Relaxed crystal structures

K3FeO4 (I-42m), relaxed in r2SCAN+rVV10:
{"group": "I-42m", "cell": {"a": 6.475, "c": 6.946}, "sites": [["Fe", "2a", 0, 0, 0], ["K", "2b", 0, 0, 0.5], ["K", "4d", 0, 0.5, 0.25], ["O", "8i", 0.1438, 0.1438, 0.1569]]}

K2FeSiO4 (I-4), relaxed in r2SCAN+rVV10:
{"group": "I-4", "cell": {"a": 5.472, "c": 7.864}, "sites": [["Fe", "2a", 0, 0, 0], ["Si", "2c", 0, 0.5, 0.25], ["K", "2b", 0, 0, 0.5], ["K", "2d", 0, 0.5, 0.75], ["O", "8g", 0.119, 0.2789, 0.1366]]}

ZnFeSn6O8 (F-43m), relaxed in r2SCAN+rVV10:
{"group": "F-43m", "cell": {"a": 9.87}, "sites": [["Zn", "4a", 0, 0, 0], ["Fe", "4c", 0.25, 0.25, 0.25], ["Sn", "24g", 0.5053, 0.25, 0.25], ["O", "16e", 0.6286, 0.6286, 0.6286], ["O", "16e", 0.8887, 0.8887, 0.8887]]}

MgFeSn6O8 (C2/m), no spin, relaxed in r2SCAN+rVV10:
{"group": "C2/m", "cell": {"a": 11.545, "b": 6.787, "c": 6.637, "beta": 113.64}, "sites": [["Fe", "2a", 0, 0, 0], ["Mg", "2d", 0, 0.5, 0.5], ["Sn", "4i", 0.1153, 0, 0.7614], ["Sn", "8j", 0.1431, 0.2592, 0.2247], ["O", "4i", 0.3021, 0, 0.9367], ["O", "4i", 0.4451, 0, 0.7291], ["O", "8j", 0.1575, 0.2261, 0.5864]]}

Fe2In3Sn3O7 (R3m), relaxed in r2SCAN+rVV10:
{"group": "R3m", "cell": {"a": 7.037, "c": 17.237}, "sites": [["Fe", "3a", 0, 0, 0], ["Fe", "3a", 0, 0, 0.2372], ["Sn", "9b", -0.1623, 0.1623, 0.4085], ["In", "9b", 0.1814, -0.1814, 0.5693], ["O", "3a", 0, 0, 0.3449], ["O", "9b", -0.1834, 0.1834, 0.5429], ["O", "9b", 0.1571, -0.1571, 0.4473]]}

FeSn3O3N (Imm2), relaxed in r2SCAN+rVV10:
{"group": "Imm2", "cell": {"a": 6.935, "b": 7.008, "c": 9.986}, "sites": [["Fe", "2a", 0, 0, 0], ["Fe", "2b", 0.5, 0, 0.7498], ["Sn", "2a", 0, 0, 0.2538], ["Sn", "2a", 0, 0, 0.7484], ["Sn", "8e", 0.249, 0.2587, 0.0026], ["N", "4c", 0.2997, 0, 0.6414], ["O", "4d", 0, 0.2851, 0.3601], ["O", "4c", 0.2372, 0, 0.3786], ["O", "4d", 0, 0.232, 0.6174]]}

K4FeO3 (R3), relaxed in r2SCAN+rVV10:
{"group": "R3", "cell": {"a": 6.822, "c": 11.891}, "sites": [["Fe", "3a", 0, 0, 0], ["K", "3a", 0, 0, 0.7444], ["K", "9b", 0.0157, 0.4199, 0.8731], ["O", "9b", 0.2821, 0.2586, -0.0076]]}

K2CaFeO4 (I-4), relaxed in r2SCAN+rVV10:
{"group": "I-4", "cell": {"a": 5.98, "c": 7.172}, "sites": [["Fe", "2a", 0, 0, 0], ["Ca", "2c", 0, 0.5, 0.25], ["K", "2b", 0, 0, 0.5], ["K", "2d", 0, 0.5, 0.75], ["O", "8g", 0.1637, 0.2217, 0.0959]]}

K2FeScO4 (I-4), relaxed in r2SCAN+rVV10:
{"group": "I-4", "cell": {"a": 5.737, "c": 7.952}, "sites": [["Fe", "2a", 0, 0, 0], ["Sc", "2c", 0, 0.5, 0.25], ["K", "2b", 0, 0, 0.5], ["K", "2d", 0, 0.5, 0.75], ["O", "8g", 0.1417, 0.2423, 0.1213]]}

K2FeInO4 (I-4), relaxed in r2SCAN+rVV10:
{"group": "I-4", "cell": {"a": 5.855, "c": 7.658}, "sites": [["Fe", "2a", 0, 0, 0], ["In", "2c", 0, 0.5, 0.25], ["K", "2b", 0, 0, 0.5], ["K", "2d", 0, 0.5, 0.75], ["O", "8g", 0.1531, 0.2344, 0.1202]]}

Tl2FeGaO4 (I-4), relaxed in r2SCAN+rVV10:
{"group": "I-4", "cell": {"a": 5.682, "c": 7.932}, "sites": [["Fe", "2a", 0, 0, 0], ["Ga", "2c", 0, 0.5, 0.25], ["Tl", "2b", 0, 0, 0.5], ["Tl", "2d", 0, 0.5, 0.75], ["O", "8g", 0.1174, 0.2541, 0.1242]]}

Tl2FeAlO4 (I-4), relaxed in r2SCAN+rVV10:
{"group": "I-4", "cell": {"a": 5.607, "c": 7.951}, "sites": [["Fe", "2a", 0, 0, 0], ["Al", "2c", 0, 0.5, 0.25], ["Tl", "2b", 0, 0, 0.5], ["Tl", "2d", 0, 0.5, 0.75], ["O", "8g", 0.1041, 0.2601, 0.1274]]}

K2FeGaO4 (I-4), relaxed in r2SCAN+rVV10:
{"group": "I-4", "cell": {"a": 5.662, "c": 7.558}, "sites": [["Fe", "2a", 0, 0, 0], ["Ga", "2c", 0, 0.5, 0.25], ["K", "2b", 0, 0, 0.5], ["K", "2d", 0, 0.5, 0.75], ["O", "8g", 0.1324, 0.2534, 0.125]]}

Tl2FeAlO4 (I-4), relaxed in r2SCAN+U:
{"group": "I-4", "cell": {"a": 5.626, "c": 8.052}, "sites": [["Fe", "2a", 0, 0, 0], ["Al", "2c", 0, 0.5, 0.25], ["Tl", "2b", 0, 0, 0.5], ["Tl", "2d", 0, 0.5, 0.75], ["O", "8g", 0.1017, 0.2602, 0.128]]}
